Relaxed structures: Ti5Si3O

The amount of Zr in Ti5Si3O was varied, by putting it in place of one Ti atom (8-fold site) in cells of 54, 36 and 18 atoms. In each cell the atoms and the lattice relaxed.

Ti5Si3O (P63/mcm), relaxed in r2SCAN+D3(BJ)-ATM:
{"group": "P6_3/mcm", "cell": {"a": 7.381, "c": 5.101}, "sites": [["O", "2b", 0, 0, 0], ["Si", "6g", 0, 0.4076, 0.75], ["Ti", "4d", "1/3", "2/3", 0], ["Ti", "6g", 0, 0.2374, 0.25]]}

Ti5Si3O (P63/mcm), relaxed in HSE06:
{"group": "P6_3/mcm", "cell": {"a": 7.379, "c": 5.101}, "sites": [["O", "2b", 0, 0, 0], ["Si", "6g", 0, 0.4072, 0.75], ["Ti", "4d", "1/3", "2/3", 0], ["Ti", "6g", 0, 0.2379, 0.25]]}

Zr substituting for Ti (8-fold site) in Ti5Si3O (P63/mcm), 3.33% Zr, relaxed in r2SCAN:
{"group": "R32", "cell": {"a": 12.861, "c": 15.447}, "sites": [["O", "9d", 0, 0.667, 0], ["O", "9e", 0, 0.668, 0.5], ["Si", "18f", 0.0612, 0.198, 0.2492], ["Si", "18f", 0.0615, 0.1976, 0.9157], ["Si", "18f", 0.0632, 0.2003, 0.5891], ["Ti", "3a", 0, 0, 0], ["Ti", "6c", 0, 0, 0.1659], ["Ti", "6c", 0, 0, 0.33], ["Ti", "9d", 0, 0.3318, 0], ["Ti", "9e", 0, 0.3311, 0.5], ["Ti", "18f", 0.0782, 0.587, 0.0828], ["Ti", "18f", 0.0784, 0.8248, 0.0828], ["Ti", "18f", 0.0789, 0.5877, 0.4176], ["Zr", "3b", 0, 0, 0.5]]}

Zr substituting for Ti (8-fold site) in Ti5Si3O (P63/mcm), 3.33% Zr, relaxed in PBEsol:
{"group": "R32", "cell": {"a": 12.785, "c": 15.339}, "sites": [["O", "9d", 0, 0.6679, 0], ["O", "9e", 0, 0.6669, 0.5], ["Si", "18f", 0.0613, 0.198, 0.7492], ["Si", "18f", 0.0615, 0.1976, 0.4158], ["Si", "18f", 0.0633, 0.2004, 0.0888], ["Ti", "3b", 0, 0, 0.5], ["Ti", "6c", 0, 0, 0.1698], ["Ti", "6c", 0, 0, 0.3341], ["Ti", "9d", 0, 0.3313, 0], ["Ti", "9e", 0, 0.3319, 0.5], ["Ti", "18f", 0.078, 0.5875, 0.5829], ["Ti", "18f", 0.0781, 0.824, 0.5828], ["Ti", "18f", 0.0785, 0.5881, 0.9175], ["Zr", "3a", 0, 0, 0]]}

Zr substituting for Ti (8-fold site) in Ti5Si3O (P63/mcm), 3.33% Zr, relaxed in r2SCAN+D3(BJ)-ATM:
{"group": "R32", "cell": {"a": 12.817, "c": 15.384}, "sites": [["O", "9d", 0, 0.667, 0], ["O", "9e", 0, 0.668, 0.5], ["Si", "18f", 0.0612, 0.198, 0.2492], ["Si", "18f", 0.0616, 0.1976, 0.9157], ["Si", "18f", 0.0632, 0.2004, 0.5891], ["Ti", "3a", 0, 0, 0], ["Ti", "6c", 0, 0, 0.1659], ["Ti", "6c", 0, 0, 0.3301], ["Ti", "9d", 0, 0.3319, 0], ["Ti", "9e", 0, 0.3312, 0.5], ["Ti", "18f", 0.0783, 0.587, 0.0828], ["Ti", "18f", 0.0784, 0.8249, 0.0828], ["Ti", "18f", 0.0789, 0.5877, 0.4176], ["Zr", "3b", 0, 0, 0.5]]}

Zr substituting for Ti (8-fold site) in Ti5Si3O (P63/mcm), 3.33% Zr, relaxed in HSE06:
{"group": "R32", "cell": {"a": 12.81, "c": 15.387}, "sites": [["O", "9d", 0, 0.6671, 0], ["O", "9e", 0, 0.6679, 0.5], ["Si", "18f", 0.0616, 0.1982, 0.2492], ["Si", "18f", 0.0618, 0.1978, 0.9158], ["Si", "18f", 0.0633, 0.2004, 0.5888], ["Ti", "3a", 0, 0, 0], ["Ti", "6c", 0, 0, 0.1659], ["Ti", "6c", 0, 0, 0.3297], ["Ti", "9d", 0, 0.332, 0], ["Ti", "9e", 0, 0.3314, 0.5], ["Ti", "18f", 0.0785, 0.5868, 0.0828], ["Ti", "18f", 0.0786, 0.8253, 0.0828], ["Ti", "18f", 0.0791, 0.5875, 0.4175], ["Zr", "3b", 0, 0, 0.5]]}

Zr substituting for Ti (8-fold site) in Ti5Si3O (P63/mcm), 5% Zr, relaxed in r2SCAN:
{"group": "P312", "cell": {"a": 7.433, "c": 10.329}, "sites": [["O", "1a", 0, 0, 0], ["O", "1b", 0, 0, 0.5], ["O", "2g", 0, 0, 0.2509], ["Si", "6l", 0.4082, 0.0055, 0.8675], ["Si", "6l", 0.4082, 0.0005, 0.3765], ["Ti", "1d", "1/3", "2/3", 0.5], ["Ti", "1e", "2/3", "1/3", 0], ["Ti", "1f", "2/3", "1/3", 0.5], ["Ti", "2h", "1/3", "2/3", 0.2543], ["Ti", "2i", "2/3", "1/3", 0.2527], ["Ti", "6l", 0.0003, 0.237, 0.126], ["Ti", "6l", 0.2369, 0.0003, 0.6241], ["Zr", "1c", "1/3", "2/3", 0]]}

Zr substituting for Ti (8-fold site) in Ti5Si3O (P63/mcm), 5% Zr, relaxed in PBEsol:
{"group": "P312", "cell": {"a": 7.389, "c": 10.255}, "sites": [["O", "1a", 0, 0, 0], ["O", "1b", 0, 0, 0.5], ["O", "2g", 0, 0, 0.2507], ["Si", "6l", 0.4081, 0.0003, 0.3765], ["Si", "6l", 0.4082, 0.0056, 0.8678], ["Ti", "1d", "1/3", "2/3", 0.5], ["Ti", "1e", "2/3", "1/3", 0], ["Ti", "1f", "2/3", "1/3", 0.5], ["Ti", "2h", "1/3", "2/3", 0.2539], ["Ti", "2i", "2/3", "1/3", 0.2527], ["Ti", "6l", 0.0005, 0.236, 0.1259], ["Ti", "6l", 0.2358, 0.0004, 0.6242], ["Zr", "1c", "1/3", "2/3", 0]]}

Zr substituting for Ti (8-fold site) in Ti5Si3O (P63/mcm), 5% Zr, relaxed in r2SCAN+D3(BJ)-ATM:
{"group": "P312", "cell": {"a": 7.407, "c": 10.288}, "sites": [["O", "1a", 0, 0, 0], ["O", "1b", 0, 0, 0.5], ["O", "2g", 0, 0, 0.2509], ["Si", "6l", 0.4082, 0.0004, 0.3765], ["Si", "6l", 0.4082, 0.0055, 0.8675], ["Ti", "1d", "1/3", "2/3", 0.5], ["Ti", "1e", "2/3", "1/3", 0], ["Ti", "1f", "2/3", "1/3", 0.5], ["Ti", "2h", "1/3", "2/3", 0.2543], ["Ti", "2i", "2/3", "1/3", 0.2527], ["Ti", "6l", 0.0004, 0.2371, 0.126], ["Ti", "6l", 0.237, 0.0003, 0.6241], ["Zr", "1c", "1/3", "2/3", 0]]}

Zr substituting for Ti (8-fold site) in Ti5Si3O (P63/mcm), 5% Zr, relaxed in HSE06:
{"group": "P312", "cell": {"a": 7.404, "c": 10.29}, "sites": [["O", "1a", 0, 0, 0], ["O", "1b", 0, 0, 0.5], ["O", "2g", 0, 0, 0.251], ["Si", "6l", 0.4078, 0.0053, 0.8679], ["Si", "6l", 0.4079, 0.0007, 0.3765], ["Ti", "1d", "1/3", "2/3", 0.5], ["Ti", "1e", "2/3", "1/3", 0], ["Ti", "1f", "2/3", "1/3", 0.5], ["Ti", "2h", "1/3", "2/3", 0.2549], ["Ti", "2i", "2/3", "1/3", 0.2522], ["Ti", "6l", 0.0003, 0.2375, 0.126], ["Ti", "6l", 0.2374, 0.0001, 0.6241], ["Zr", "1c", "1/3", "2/3", 0]]}

Zr substituting for Ti (8-fold site) in Ti5Si3O (P63/mcm), 10% Zr, relaxed in r2SCAN:
{"group": "P312", "cell": {"a": 7.459, "c": 5.206}, "sites": [["O", "1e", "2/3", "1/3", 0], ["O", "1f", "2/3", "1/3", 0.5], ["Si", "6l", 0.0754, 0.3392, 0.738], ["Ti", "1b", 0, 0, 0.5], ["Ti", "1c", "1/3", "2/3", 0], ["Ti", "1d", "1/3", "2/3", 0.5], ["Ti", "6l", 0.4304, 0.097, 0.2503], ["Zr", "1a", 0, 0, 0]]}

Zr substituting for Ti (8-fold site) in Ti5Si3O (P63/mcm), 10% Zr, relaxed in PBEsol:
{"group": "P312", "cell": {"a": 7.414, "c": 5.168}, "sites": [["O", "1a", 0, 0, 0], ["O", "1b", 0, 0, 0.5], ["Si", "6l", 0.4087, 0.0059, 0.7386], ["Ti", "1d", "1/3", "2/3", 0.5], ["Ti", "1e", "2/3", "1/3", 0], ["Ti", "1f", "2/3", "1/3", 0.5], ["Ti", "6l", 0.0001, 0.2351, 0.2502], ["Zr", "1c", "1/3", "2/3", 0]]}

Zr substituting for Ti (8-fold site) in Ti5Si3O (P63/mcm), 10% Zr, relaxed in r2SCAN+D3(BJ)-ATM:
{"group": "P312", "cell": {"a": 7.434, "c": 5.184}, "sites": [["O", "1a", 0, 0, 0], ["O", "1b", 0, 0, 0.5], ["Si", "6l", 0.4087, 0.0059, 0.7381], ["Ti", "1d", "1/3", "2/3", 0.5], ["Ti", "1e", "2/3", "1/3", 0], ["Ti", "1f", "2/3", "1/3", 0.5], ["Ti", "6l", 0.2365, 0, 0.2502], ["Zr", "1c", "1/3", "2/3", 0]]}

Zr substituting for Ti (8-fold site) in Ti5Si3O (P63/mcm), 10% Zr, relaxed in HSE06:
{"group": "P312", "cell": {"a": 7.43, "c": 5.185}, "sites": [["O", "1e", "2/3", "1/3", 0], ["O", "1f", "2/3", "1/3", 0.5], ["Si", "6l", 0.0751, 0.3393, 0.7389], ["Ti", "1b", 0, 0, 0.5], ["Ti", "1c", "1/3", "2/3", 0], ["Ti", "1d", "1/3", "2/3", 0.5], ["Ti", "6l", 0.4297, 0.0965, 0.2504], ["Zr", "1a", 0, 0, 0]]}
